Relaxed structures from a DFT study of these cases:
- the etch reaction ZnO(s) + 2 HCOOH(g) → Zn(HCOO)2(g) + H2O(g) of bulk ZnO (P63mc)
- a top Zn atom (originally bonded to 3 O) carrying 2 HCOO (the surface has 2 H on its O atoms) on bare wurtzite ZnO(10-10)
- a top Zn atom (originally bonded to 3 O) carrying 1 HCOO (the surface has 1 H on its O atoms) on bare wurtzite ZnO(10-10)
- the reaction Zn(HCOO)* + HCOOH(g) → Zn(HCOO)2* + H* (on O) at a top Zn atom (originally bonded to 3 O) on bare wurtzite ZnO(10-10)
- the reaction Zn* + 2 HCOOH(g) → Zn vacancy holding 2 H + Zn(HCOO)2(g) at a top Zn atom (originally bonded to 3 O) on bare wurtzite ZnO(10-10)
- the reaction Zn(HCOO)2* + 2 H* (on O) → Zn vacancy holding 2 H + Zn(HCOO)2(g) at a top Zn atom (originally bonded to 3 O) on bare wurtzite ZnO(10-10)

They can include metastable forms and reference structures, such as a clean host or a free molecule. Learned potentials proposed many of the starting structures, and made any amorphous part.

A slab (2 C, 4 H, 68 O and 64 Zn atoms), relaxed in r2SCAN+rVV10 with the first 64 atoms held:
138
Lattice="12.232 0 0 -5.4269 10.9622 0 0 0 30" pbc="T T F"
O 2.527 0.332 6
O 8.643 0.332 6
O 4.228 3.072 6
O 10.344 3.072 6
O -0.187 5.813 6
O 5.929 5.813 6
O 1.514 8.554 6
O 7.63 8.554 6
Zn 0.992 1.289 6.344
Zn 7.108 1.289 6.344
Zn 2.693 4.03 6.344
Zn 8.809 4.03 6.344
Zn -1.722 6.77 6.344
Zn 4.394 6.77 6.344
Zn -0.02 9.511 6.344
Zn 6.096 9.511 6.344
Zn 3.892 1.382 6.815
Zn 10.008 1.382 6.815
Zn -0.522 4.123 6.815
Zn 5.593 4.123 6.815
Zn 1.179 6.863 6.815
Zn 7.295 6.863 6.815
Zn -3.236 9.604 6.815
Zn 2.88 9.604 6.815
O 5.562 0.35 6.964
O 11.678 0.35 6.964
O 1.147 3.091 6.964
O 7.263 3.091 6.964
O 2.848 5.832 6.964
O 8.964 5.832 6.964
O -1.566 8.572 6.964
O 4.55 8.572 6.964
O 3.349 1.715 8.765
O 9.465 1.715 8.765
O -1.066 4.455 8.765
O 5.05 4.455 8.765
O 0.635 7.196 8.765
O 6.751 7.196 8.765
O -3.779 9.936 8.765
O 2.336 9.936 8.765
Zn 6.102 0.01 8.878
Zn 12.218 0.01 8.878
Zn 1.687 2.75 8.878
Zn 7.803 2.75 8.878
Zn 3.389 5.491 8.878
Zn 9.505 5.491 8.878
Zn -1.026 8.231 8.878
Zn 5.09 8.231 8.878
Zn 3.021 0.02 9.675
Zn 9.136 0.02 9.675
Zn 4.722 2.76 9.675
Zn 10.838 2.76 9.675
Zn 0.307 5.501 9.675
Zn 6.423 5.501 9.675
Zn 2.008 8.242 9.675
Zn 8.124 8.242 9.675
O 0.285 1.722 9.758
O 6.401 1.722 9.758
O 1.986 4.463 9.758
O 8.102 4.463 9.758
O -2.428 7.203 9.758
O 3.688 7.203 9.758
O -0.727 9.944 9.758
O 5.389 9.944 9.758
O 2.492 0.325 11.567
O 8.597 0.356 11.558
Zn 0.838 1.384 11.629
Zn 6.908 1.409 11.645
O 4.213 3.074 11.589
O 10.312 3.11 11.555
Zn 8.621 4.149 11.633
O -0.205 5.818 11.557
O 5.918 5.849 11.575
Zn -1.88 6.859 11.607
Zn 4.231 6.855 11.634
O 1.474 8.558 11.556
O 7.602 8.563 11.553
Zn -0.198 9.622 11.625
Zn 5.942 9.591 11.618
Zn 2.537 4.112 11.651
Zn 10 1.397 12.408
Zn -0.497 4.107 12.434
Zn 1.203 6.84 12.43
Zn 2.864 9.6 12.414
O 5.552 0.34 12.539
O 11.654 0.341 12.531
Zn 3.864 1.358 12.508
O 7.257 3.1 12.531
Zn 5.594 4.156 12.504
O 8.965 5.855 12.521
Zn 7.29 6.895 12.544
O -1.563 8.546 12.512
O 4.539 8.583 12.547
Zn -3.242 9.575 12.504
O 1.155 3.066 12.579
O 2.864 5.815 12.574
O 9.459 1.771 14.32
O -1.085 4.508 14.338
O 0.594 7.182 14.334
O 2.292 9.918 14.329
Zn 0.11 0.026 14.365
O 3.372 1.64 14.423
O 5.107 4.463 14.417
Zn 9.421 5.485 14.394
O 6.789 7.242 14.412
Zn 5.07 8.11 14.408
Zn -1.015 8.325 14.381
O -3.754 9.851 14.363
Zn 6.016 0.021 14.486
Zn 1.722 2.687 14.548
Zn 7.756 2.839 14.479
Zn 3.427 5.46 14.543
Zn 9.121 0.039 14.909
Zn -1.225 2.705 14.935
Zn 0.516 5.368 14.92
Zn 4.898 2.648 14.998
Zn 2.128 8.123 14.959
O 5.304 9.979 15.238
O 0.258 1.678 15.298
O 6.47 1.688 15.287
O 2.025 4.411 15.317
O 8.136 4.485 15.301
O -2.414 7.239 15.291
O 3.679 7.203 15.314
O -0.699 9.901 15.336
Zn 6.523 5.498 15.37
Zn -2.336 10.853 15.366
Zn 8.023 8.298 15.554
H 5.688 9.916 16.137
H -2.241 7.052 16.223
O 7.299 9.782 16.923
O 2.286 0.167 17.137
O 6.151 5.935 17.249
O 8.01 7.202 17.303
C -4.275 10.715 17.464
C 7.075 6.554 17.835
H 0.681 0.248 18.327
H 7.06 6.518 18.937

A slab (2 C, 4 H, 68 O and 64 Zn atoms), relaxed in r2SCAN+rVV10 with the first 64 atoms held:
138
Lattice="12.232 0 0 -5.4269 10.9622 0 0 0 30" pbc="T T F"
O 2.527 0.332 6
O 8.643 0.332 6
O 4.228 3.072 6
O 10.344 3.072 6
O -0.187 5.813 6
O 5.929 5.813 6
O 1.514 8.554 6
O 7.63 8.554 6
Zn 0.992 1.289 6.344
Zn 7.108 1.289 6.344
Zn 2.693 4.03 6.344
Zn 8.809 4.03 6.344
Zn -1.722 6.77 6.344
Zn 4.394 6.77 6.344
Zn -0.02 9.511 6.344
Zn 6.096 9.511 6.344
Zn 3.892 1.382 6.815
Zn 10.008 1.382 6.815
Zn -0.522 4.123 6.815
Zn 5.593 4.123 6.815
Zn 1.179 6.863 6.815
Zn 7.295 6.863 6.815
Zn -3.236 9.604 6.815
Zn 2.88 9.604 6.815
O 5.562 0.35 6.964
O 11.678 0.35 6.964
O 1.147 3.091 6.964
O 7.263 3.091 6.964
O 2.848 5.832 6.964
O 8.964 5.832 6.964
O -1.566 8.572 6.964
O 4.55 8.572 6.964
O 3.349 1.715 8.765
O 9.465 1.715 8.765
O -1.066 4.455 8.765
O 5.05 4.455 8.765
O 0.635 7.196 8.765
O 6.751 7.196 8.765
O -3.779 9.936 8.765
O 2.336 9.936 8.765
Zn 6.102 0.01 8.878
Zn 12.218 0.01 8.878
Zn 1.687 2.75 8.878
Zn 7.803 2.75 8.878
Zn 3.389 5.491 8.878
Zn 9.505 5.491 8.878
Zn -1.026 8.231 8.878
Zn 5.09 8.231 8.878
Zn 3.021 0.02 9.675
Zn 9.136 0.02 9.675
Zn 4.722 2.76 9.675
Zn 10.838 2.76 9.675
Zn 0.307 5.501 9.675
Zn 6.423 5.501 9.675
Zn 2.008 8.242 9.675
Zn 8.124 8.242 9.675
O 0.285 1.722 9.758
O 6.401 1.722 9.758
O 1.986 4.463 9.758
O 8.102 4.463 9.758
O -2.428 7.203 9.758
O 3.688 7.203 9.758
O -0.727 9.944 9.758
O 5.389 9.944 9.758
O 2.494 0.314 11.572
O 8.601 0.347 11.552
Zn 0.848 1.373 11.612
Zn 6.917 1.395 11.64
O 4.204 3.072 11.582
O 10.309 3.101 11.565
Zn 2.55 4.135 11.635
Zn 8.615 4.14 11.633
O -0.203 5.836 11.559
O 5.909 5.832 11.559
Zn -1.881 6.878 11.608
O 1.475 8.568 11.558
O 7.599 8.57 11.551
Zn -0.203 9.617 11.635
Zn 5.925 9.593 11.631
Zn 4.232 6.865 11.652
Zn 9.988 1.381 12.419
Zn -0.518 4.13 12.418
Zn 1.201 6.861 12.444
Zn 2.883 9.594 12.434
O 5.56 0.338 12.54
O 11.67 0.37 12.528
Zn 3.883 1.343 12.486
O 1.135 3.079 12.546
O 7.266 3.083 12.542
Zn 5.601 4.142 12.492
O 8.98 5.846 12.517
Zn 7.283 6.886 12.513
O -1.582 8.555 12.535
Zn -3.268 9.58 12.535
O 2.851 5.818 12.585
O 4.55 8.569 12.564
O 9.454 1.693 14.345
O 2.298 9.957 14.327
O 3.343 1.658 14.383
Zn 1.791 2.795 14.394
O -1.042 4.516 14.356
O 5.112 4.45 14.39
Zn 9.431 5.492 14.382
O 0.571 7.224 14.35
O 6.819 7.164 14.371
Zn -1.067 8.346 14.419
O -3.795 9.858 14.401
Zn 6.794 10.865 14.365
Zn 6.039 0.031 14.499
Zn 7.749 2.767 14.488
Zn 5.145 8.179 14.515
Zn 3.47 5.492 14.557
Zn 10.848 2.771 14.949
Zn 0.552 5.422 14.931
Zn 2.142 8.16 14.941
Zn 3.856 10.839 14.948
Zn 4.868 2.653 14.993
O 6.423 1.702 15.323
O 0.247 1.753 15.273
O 2.04 4.428 15.325
O 8.213 4.413 15.305
Zn 6.594 5.43 15.331
O -2.469 7.215 15.348
O 3.68 7.23 15.304
O -0.729 9.948 15.316
O 5.422 9.94 15.29
Zn -2.366 10.883 15.37
Zn 7.981 8.29 15.559
H 0.589 1.517 16.158
H -2.198 7.112 16.269
O 1.972 0.509 16.985
O 5.892 5.871 17.095
O 6.785 7.945 17.15
O -3.136 9.284 17.201
C 6.052 7.021 17.575
C -3.574 10.37 17.62
H 5.484 7.239 18.494
H -4.091 10.412 18.591

A slab (2 C, 4 H, 68 O and 64 Zn atoms), relaxed in r2SCAN+rVV10 with the first 64 atoms held:
138
Lattice="12.232 0 0 -5.4269 10.9622 0 0 0 30" pbc="T T F"
O 2.527 0.332 6
O 8.643 0.332 6
O 4.228 3.072 6
O 10.344 3.072 6
O -0.187 5.813 6
O 5.929 5.813 6
O 1.514 8.554 6
O 7.63 8.554 6
Zn 0.992 1.289 6.344
Zn 7.108 1.289 6.344
Zn 2.693 4.03 6.344
Zn 8.809 4.03 6.344
Zn -1.722 6.77 6.344
Zn 4.394 6.77 6.344
Zn -0.02 9.511 6.344
Zn 6.096 9.511 6.344
Zn 3.892 1.382 6.815
Zn 10.008 1.382 6.815
Zn -0.522 4.123 6.815
Zn 5.593 4.123 6.815
Zn 1.179 6.863 6.815
Zn 7.295 6.863 6.815
Zn -3.236 9.604 6.815
Zn 2.88 9.604 6.815
O 5.562 0.35 6.964
O 11.678 0.35 6.964
O 1.147 3.091 6.964
O 7.263 3.091 6.964
O 2.848 5.832 6.964
O 8.964 5.832 6.964
O -1.566 8.572 6.964
O 4.55 8.572 6.964
O 3.349 1.715 8.765
O 9.465 1.715 8.765
O -1.066 4.455 8.765
O 5.05 4.455 8.765
O 0.635 7.196 8.765
O 6.751 7.196 8.765
O -3.779 9.936 8.765
O 2.336 9.936 8.765
Zn 6.102 0.01 8.878
Zn 12.218 0.01 8.878
Zn 1.687 2.75 8.878
Zn 7.803 2.75 8.878
Zn 3.389 5.491 8.878
Zn 9.505 5.491 8.878
Zn -1.026 8.231 8.878
Zn 5.09 8.231 8.878
Zn 3.021 0.02 9.675
Zn 9.136 0.02 9.675
Zn 4.722 2.76 9.675
Zn 10.838 2.76 9.675
Zn 0.307 5.501 9.675
Zn 6.423 5.501 9.675
Zn 2.008 8.242 9.675
Zn 8.124 8.242 9.675
O 0.285 1.722 9.758
O 6.401 1.722 9.758
O 1.986 4.463 9.758
O 8.102 4.463 9.758
O -2.428 7.203 9.758
O 3.688 7.203 9.758
O -0.727 9.944 9.758
O 5.389 9.944 9.758
O 7.591 8.557 11.537
O 2.488 0.338 11.564
O 8.59 0.358 11.557
Zn 0.829 1.391 11.632
Zn 6.901 1.409 11.643
O 4.212 3.071 11.601
O 10.319 3.112 11.557
Zn 8.625 4.144 11.634
O -0.198 5.819 11.559
O 5.914 5.834 11.567
Zn -1.875 6.856 11.61
Zn 4.236 6.855 11.631
O 1.469 8.559 11.559
Zn -0.207 9.617 11.632
Zn 5.943 9.602 11.619
Zn 2.541 4.121 11.652
Zn 9.981 1.408 12.413
Zn -0.499 4.113 12.448
Zn 1.204 6.84 12.44
Zn 2.864 9.601 12.411
O 5.541 0.344 12.533
O 11.634 0.356 12.529
Zn 3.854 1.358 12.522
O 7.265 3.095 12.539
Zn 5.6 4.151 12.514
O 8.989 5.836 12.533
Zn 7.314 6.87 12.506
O -1.581 8.548 12.518
O 4.54 8.586 12.536
Zn -3.258 9.577 12.473
O 1.16 3.071 12.583
O 2.871 5.821 12.582
O 9.472 1.756 14.342
O 0.588 7.183 14.342
O -3.836 9.907 14.299
O 2.313 9.921 14.33
Zn 0.065 0.1 14.378
O -1.071 4.514 14.351
O 5.121 4.461 14.431
Zn 9.434 5.489 14.43
O 6.821 7.214 14.353
Zn 5.113 8.099 14.372
Zn -1.057 8.28 14.402
Zn 6.034 0.017 14.469
O 3.351 1.62 14.467
Zn 1.72 2.719 14.544
Zn 7.76 2.818 14.486
Zn 3.453 5.484 14.553
Zn 9.151 0.016 14.929
Zn 4.89 2.646 15
Zn -1.238 2.725 14.979
Zn 0.523 5.375 14.957
Zn 2.127 8.122 14.953
O 0.27 1.722 15.331
O 6.458 1.682 15.287
O 2.052 4.433 15.324
O 8.154 4.455 15.321
O -2.488 7.231 15.311
O 3.703 7.239 15.311
O -0.689 9.894 15.288
O 5.349 9.975 15.268
Zn -2.362 10.796 15.284
Zn 6.577 5.5 15.357
Zn 8.039 8.353 15.498
H 5.613 9.711 16.17
H -2.272 7.255 16.286
O -3.117 9.693 16.856
O 6.623 8.302 16.99
O 6.038 6.125 17.141
C 6.04 7.313 17.524
C -2.314 9.148 17.709
O -2.074 7.943 17.789
H 5.47 7.532 18.441
H -1.831 9.846 18.413

A slab (2 C, 4 H, 68 O and 64 Zn atoms), relaxed in r2SCAN+rVV10 with the first 64 atoms held:
138
Lattice="12.232 0 0 -5.4269 10.9622 0 0 0 30" pbc="T T F"
O 2.527 0.332 6
O 8.643 0.332 6
O 4.228 3.072 6
O 10.344 3.072 6
O -0.187 5.813 6
O 5.929 5.813 6
O 1.514 8.554 6
O 7.63 8.554 6
Zn 0.992 1.289 6.344
Zn 7.108 1.289 6.344
Zn 2.693 4.03 6.344
Zn 8.809 4.03 6.344
Zn -1.722 6.77 6.344
Zn 4.394 6.77 6.344
Zn -0.02 9.511 6.344
Zn 6.096 9.511 6.344
Zn 3.892 1.382 6.815
Zn 10.008 1.382 6.815
Zn -0.522 4.123 6.815
Zn 5.593 4.123 6.815
Zn 1.179 6.863 6.815
Zn 7.295 6.863 6.815
Zn -3.236 9.604 6.815
Zn 2.88 9.604 6.815
O 5.562 0.35 6.964
O 11.678 0.35 6.964
O 1.147 3.091 6.964
O 7.263 3.091 6.964
O 2.848 5.832 6.964
O 8.964 5.832 6.964
O -1.566 8.572 6.964
O 4.55 8.572 6.964
O 3.349 1.715 8.765
O 9.465 1.715 8.765
O -1.066 4.455 8.765
O 5.05 4.455 8.765
O 0.635 7.196 8.765
O 6.751 7.196 8.765
O -3.779 9.936 8.765
O 2.336 9.936 8.765
Zn 6.102 0.01 8.878
Zn 12.218 0.01 8.878
Zn 1.687 2.75 8.878
Zn 7.803 2.75 8.878
Zn 3.389 5.491 8.878
Zn 9.505 5.491 8.878
Zn -1.026 8.231 8.878
Zn 5.09 8.231 8.878
Zn 3.021 0.02 9.675
Zn 9.136 0.02 9.675
Zn 4.722 2.76 9.675
Zn 10.838 2.76 9.675
Zn 0.307 5.501 9.675
Zn 6.423 5.501 9.675
Zn 2.008 8.242 9.675
Zn 8.124 8.242 9.675
O 0.285 1.722 9.758
O 6.401 1.722 9.758
O 1.986 4.463 9.758
O 8.102 4.463 9.758
O -2.428 7.203 9.758
O 3.688 7.203 9.758
O -0.727 9.944 9.758
O 5.389 9.944 9.758
O 2.497 0.317 11.568
O 8.599 0.339 11.552
Zn 0.844 1.364 11.613
Zn 6.913 1.382 11.639
O 4.208 3.072 11.581
O 10.302 3.098 11.565
Zn 2.554 4.133 11.629
Zn 8.608 4.145 11.637
O -0.205 5.841 11.556
O 5.918 5.844 11.571
Zn -1.885 6.882 11.611
O 1.485 8.57 11.557
O 7.599 8.566 11.556
Zn -0.192 9.619 11.629
Zn 5.925 9.588 11.631
Zn 4.235 6.869 11.652
Zn 9.991 1.372 12.413
Zn -0.522 4.133 12.407
Zn 1.207 6.86 12.435
Zn 2.885 9.593 12.447
O 11.671 0.36 12.537
Zn 3.888 1.344 12.482
O 1.129 3.082 12.522
O 7.256 3.076 12.524
Zn 5.603 4.147 12.49
O 8.964 5.859 12.507
O -1.564 8.558 12.533
Zn -3.253 9.575 12.523
O 5.559 0.33 12.559
O 2.855 5.815 12.577
Zn 7.273 6.901 12.554
O 4.554 8.569 12.58
O 9.441 1.671 14.334
O -1.049 4.528 14.338
O 0.603 7.231 14.341
O 2.292 9.953 14.343
O 3.337 1.673 14.376
Zn 1.778 2.805 14.364
O 5.109 4.455 14.389
Zn 9.419 5.512 14.376
O 6.825 7.187 14.439
Zn -1.014 8.365 14.41
O -3.773 9.845 14.383
Zn 6.802 10.83 14.373
Zn 6.024 0.017 14.525
Zn 7.733 2.742 14.464
Zn 3.457 5.48 14.547
Zn 5.14 8.178 14.539
Zn 10.809 2.79 14.917
Zn 0.537 5.43 14.926
Zn 4.866 2.66 14.997
Zn 2.171 8.151 14.951
Zn 3.859 10.829 14.961
O 0.22 1.765 15.225
O 8.209 4.391 15.242
O 6.411 1.696 15.329
O 2.022 4.426 15.315
O -2.38 7.224 15.304
O 3.694 7.203 15.313
O 5.424 9.933 15.323
Zn -2.387 10.903 15.339
Zn 6.581 5.418 15.352
O -0.76 9.954 15.366
Zn 8.045 8.241 15.587
H 0.578 1.593 16.114
H -2.228 7.011 16.235
O 1.989 0.523 16.935
O 6.092 5.664 17.242
O 8.015 6.808 17.213
O -4.301 9.425 17.24
C -4.1 10.603 17.57
C 7.053 6.262 17.799
H -4.546 10.941 18.52
H 7.037 6.289 18.901

A molecule (2 C, 2 H, 4 O and 1 Zn atoms), relaxed in r2SCAN+rVV10:
9
pbc="F F F"
Zn 0 0.002 0.001
O 1.197 -0.431 -1.565
C 2.161 -0.084 -0.827
O 1.961 0.309 0.357
H 3.183 -0.123 -1.218
O -1.481 -0.972 0.964
C -2.161 0.083 0.827
O -1.677 1.094 0.245
H -3.184 0.122 1.218
